Relaxed structures: BiTe2

One point defect at a time was put into BiTe2: Te vacancy (site 1 of 4); Bi-on-Te antisite (site 4 of 4); Bi vacancy (site 1 of 2). The perfect cell has 36 atoms. Its lattice was held, and the atoms relaxed.

A neutral Te vacancy (site 1 of 4) in BiTe2 (C2/m), 36-atom cell, relaxed in r2SCAN+D3(BJ):
35
Lattice="9.1715 -6.6376 0.0353 -9.1715 -6.6376 -0.0353 -0.9558 -6.6376 -10.39" pbc="T T T"
Te -2.003 -17.982 -9.938
Bi 2.386 -15.257 -9.903
Te -2.003 -13.428 -9.777
Te -2.14 -9.004 -9.731
Bi -7.154 -13.137 -9.582
Bi 1.957 -10.905 -9.461
Te -5.083 -15.402 -8.651
Te -5.072 -10.941 -8.728
Te 4.065 -13.06 -8.484
Te -9.3 -11.053 -6.951
Te -0.076 -13.233 -6.869
Te -0.165 -8.808 -6.851
Bi -2.259 -15.467 -6.121
Bi -2.232 -11.059 -6.116
Bi -2.273 -6.565 -6.089
Te -6.405 -8.855 -5.808
Te 2.768 -6.626 -5.75
Te 2.772 -11.044 -5.692
Te -3.919 -13.307 -4.589
Te -3.914 -8.844 -4.636
Te 5.261 -10.937 -4.511
Bi 1.138 -4.405 -4.275
Bi 1.141 -13.3 -4.217
Bi 1.097 -8.855 -4.222
Te -0.997 -11.062 -3.485
Te -1.006 -6.615 -3.467
Te 8.162 -8.833 -3.45
Te -4.855 -6.774 -1.753
Te 4.218 -4.512 -1.682
Bi -2.827 -9.105 -0.867
Te 1.431 -10.917 -0.779
Bi 5.928 -7.009 -0.782
Te 1.368 -6.455 -0.756
Bi -2.647 -4.755 -0.827
Te 1.249 -2.076 -0.672

A neutral Te vacancy (site 1 of 4) in BiTe2 (C2/m), 36-atom cell, relaxed in rVV10:
35
Lattice="9.3153 -6.7451 0.0299 -9.3153 -6.7451 -0.0299 -0.9645 -6.7451 -10.4315" pbc="T T T"
Te -2.042 -18.313 -9.983
Bi 2.43 -15.517 -9.933
Te -2.025 -13.675 -9.808
Te -2.176 -9.146 -9.776
Bi -7.245 -13.344 -9.581
Bi 2.001 -11.081 -9.484
Te -5.118 -11.117 -8.697
Te -5.156 -15.636 -8.629
Te 4.185 -13.235 -8.501
Te -9.447 -11.227 -7.025
Te -0.069 -13.436 -6.931
Te -0.157 -8.947 -6.905
Bi -2.302 -15.714 -6.172
Bi -2.271 -11.228 -6.168
Bi -2.317 -6.663 -6.141
Te -6.524 -8.99 -5.858
Te 2.794 -6.745 -5.768
Te 2.806 -11.226 -5.705
Te -3.98 -8.977 -4.653
Te -3.969 -13.518 -4.6
Te 5.36 -11.107 -4.516
Bi 1.16 -4.475 -4.281
Bi 1.164 -13.523 -4.207
Bi 1.101 -9.012 -4.194
Te -1.034 -11.245 -3.463
Te -1.028 -6.715 -3.451
Te 8.269 -8.977 -3.434
Te -4.943 -6.892 -1.793
Te 4.265 -4.594 -1.748
Bi -2.869 -9.261 -0.872
Te 1.483 -11.063 -0.789
Bi 6.017 -7.145 -0.841
Te 1.426 -6.571 -0.772
Bi -2.689 -4.838 -0.839
Te 1.292 -2.091 -0.69

A neutral Bi-on-Te antisite (site 4 of 4) in BiTe2 (C2/m), 36-atom cell, relaxed in r2SCAN+D3(BJ):
36
Lattice="9.1715 -6.6376 0.0353 -9.1715 -6.6376 -0.0353 -0.9558 -6.6376 -10.39" pbc="T T T"
Te -2.163 -17.623 -9.726
Te -2.163 -8.927 -9.726
Bi 1.945 -15.458 -9.547
Bi -7.219 -13.275 -9.528
Bi -2.32 -13.275 -9.496
Bi 1.945 -11.092 -9.547
Te -5.159 -15.505 -8.691
Te -5.159 -11.045 -8.691
Te 4.011 -13.275 -8.64
Te 0.004 -13.275 -6.88
Te -9.167 -11.071 -6.917
Te 0.005 -8.842 -6.881
Bi -2.134 -15.504 -6.165
Bi -2.134 -11.047 -6.165
Bi -2.144 -6.638 -6.164
Te -6.314 -8.854 -5.767
Te 2.857 -11.059 -5.732
Te 2.861 -6.638 -5.732
Te -3.779 -13.275 -4.682
Te -3.793 -8.852 -4.66
Te 5.378 -11.061 -4.624
Bi 1.205 -13.275 -4.203
Bi 1.231 -8.847 -4.223
Bi 1.231 -4.428 -4.223
Te -0.923 -11.064 -3.505
Te 8.249 -8.849 -3.469
Te -0.935 -6.638 -3.5
Te 4.186 -8.787 -1.763
Te -5.001 -6.638 -1.772
Te 4.186 -4.489 -1.763
Bi -2.878 -8.787 -0.902
Bi 6.218 -6.638 -0.883
Bi -2.878 -4.488 -0.902
Te 1.226 -11.073 -0.669
Te 1.226 -2.202 -0.669
Te 1.094 -6.638 -0.612

A neutral Bi-on-Te antisite (site 4 of 4) in BiTe2 (C2/m), 36-atom cell, relaxed in rVV10:
36
Lattice="9.3153 -6.7451 0.0299 -9.3153 -6.7451 -0.0299 -0.9645 -6.7451 -10.4315" pbc="T T T"
Te -2.212 -17.937 -9.76
Te -2.212 -9.043 -9.76
Bi 1.976 -15.71 -9.572
Bi 1.976 -11.27 -9.572
Bi -7.316 -13.49 -9.526
Bi -2.363 -13.49 -9.517
Te -5.218 -15.766 -8.674
Te -5.218 -11.214 -8.674
Te 4.089 -13.49 -8.643
Te -9.288 -11.252 -6.97
Te 0.039 -13.49 -6.937
Te 0.027 -8.983 -6.941
Bi -2.163 -15.754 -6.23
Bi -2.163 -11.226 -6.23
Bi -2.168 -6.745 -6.223
Te 2.894 -11.243 -5.755
Te -6.422 -8.993 -5.785
Te 2.894 -6.745 -5.757
Te -3.819 -13.49 -4.707
Te -3.834 -8.999 -4.677
Te 5.482 -11.237 -4.647
Bi 1.223 -13.49 -4.171
Bi 1.26 -8.993 -4.205
Bi 1.26 -4.497 -4.205
Te -0.953 -11.242 -3.488
Te 8.363 -8.993 -3.458
Te -0.961 -6.745 -3.478
Te 4.232 -8.942 -1.821
Te -5.091 -6.745 -1.814
Te 4.232 -4.548 -1.821
Bi -2.926 -8.941 -0.923
Bi 6.317 -6.745 -0.922
Bi -2.926 -4.549 -0.923
Te 1.255 -11.269 -0.677
Te 1.255 -2.221 -0.677
Te 1.12 -6.745 -0.624

A neutral Bi vacancy (site 1 of 2) in BiTe2 (C2/m), 36-atom cell, relaxed in r2SCAN+D3(BJ):
35
Lattice="9.1715 -6.6376 0.0353 -9.1715 -6.6376 -0.0353 -0.9558 -6.6376 -10.39" pbc="T T T"
Te -2.29 -17.796 -9.695
Te -2.29 -13.18 -9.695
Te -2.575 -8.85 -9.609
Bi 1.743 -15.488 -9.528
Bi -7.253 -13.193 -9.476
Bi 1.919 -11.145 -9.441
Te 3.892 -13.206 -8.701
Te -5.28 -11.132 -8.737
Te -5.281 -15.488 -8.649
Te -0.022 -8.85 -6.962
Te 0.164 -13.235 -6.876
Te -9.007 -11.103 -6.911
Bi -2.039 -11.23 -6.188
Bi -2.039 -6.47 -6.188
Te -6.217 -8.85 -5.738
Te 3.143 -11.078 -5.649
Te 3.143 -6.623 -5.649
Te -3.686 -8.85 -4.682
Te -3.505 -13.52 -4.645
Te 5.667 -10.818 -4.61
Bi 1.381 -13.18 -4.256
Bi 1.254 -8.85 -4.33
Bi 1.381 -4.52 -4.256
Te -0.857 -11.034 -3.528
Te -0.857 -6.666 -3.528
Te 8.513 -8.85 -3.148
Te 4.029 -8.85 -1.753
Te -5.072 -6.708 -1.767
Te 4.1 -4.355 -1.732
Bi 6.087 -6.61 -0.99
Bi -3.084 -4.453 -1.026
Bi -2.979 -8.85 -0.835
Te 0.673 -2.213 -0.754
Te 1.095 -11.027 -0.637
Te 1.095 -6.674 -0.637

A neutral Bi vacancy (site 1 of 2) in BiTe2 (C2/m), 36-atom cell, relaxed in rVV10:
35
Lattice="9.3153 -6.7451 0.0299 -9.3153 -6.7451 -0.0299 -0.9645 -6.7451 -10.4315" pbc="T T T"
Te -2.346 -18.104 -9.707
Te -2.346 -13.373 -9.707
Te -2.63 -8.993 -9.625
Bi 1.794 -15.738 -9.532
Bi -7.371 -13.411 -9.441
Bi 1.945 -11.32 -9.411
Te 3.99 -13.431 -8.709
Te -5.325 -11.301 -8.739
Te -5.333 -15.738 -8.616
Te -0.013 -8.993 -7.064
Te -9.141 -11.28 -6.973
Te 0.175 -13.452 -6.944
Bi -2.075 -11.397 -6.237
Bi -2.075 -6.589 -6.237
Te -6.317 -8.993 -5.774
Te 3.214 -11.291 -5.683
Te 3.214 -6.696 -5.683
Te -3.508 -13.752 -4.67
Te -3.731 -8.993 -4.686
Te 5.807 -10.98 -4.64
Bi 1.321 -8.993 -4.379
Bi 1.403 -13.402 -4.253
Bi 1.403 -4.585 -4.253
Te -0.851 -11.178 -3.52
Te -0.851 -6.809 -3.52
Te 8.598 -8.993 -3.176
Te 4.053 -8.993 -1.815
Te -5.186 -6.833 -1.791
Te 4.129 -4.408 -1.761
Bi 6.153 -6.712 -1.065
Bi -3.162 -4.53 -1.095
Bi -3.033 -8.993 -0.84
Te 0.697 -2.248 -0.733
Te 1.113 -11.226 -0.624
Te 1.113 -6.761 -0.624
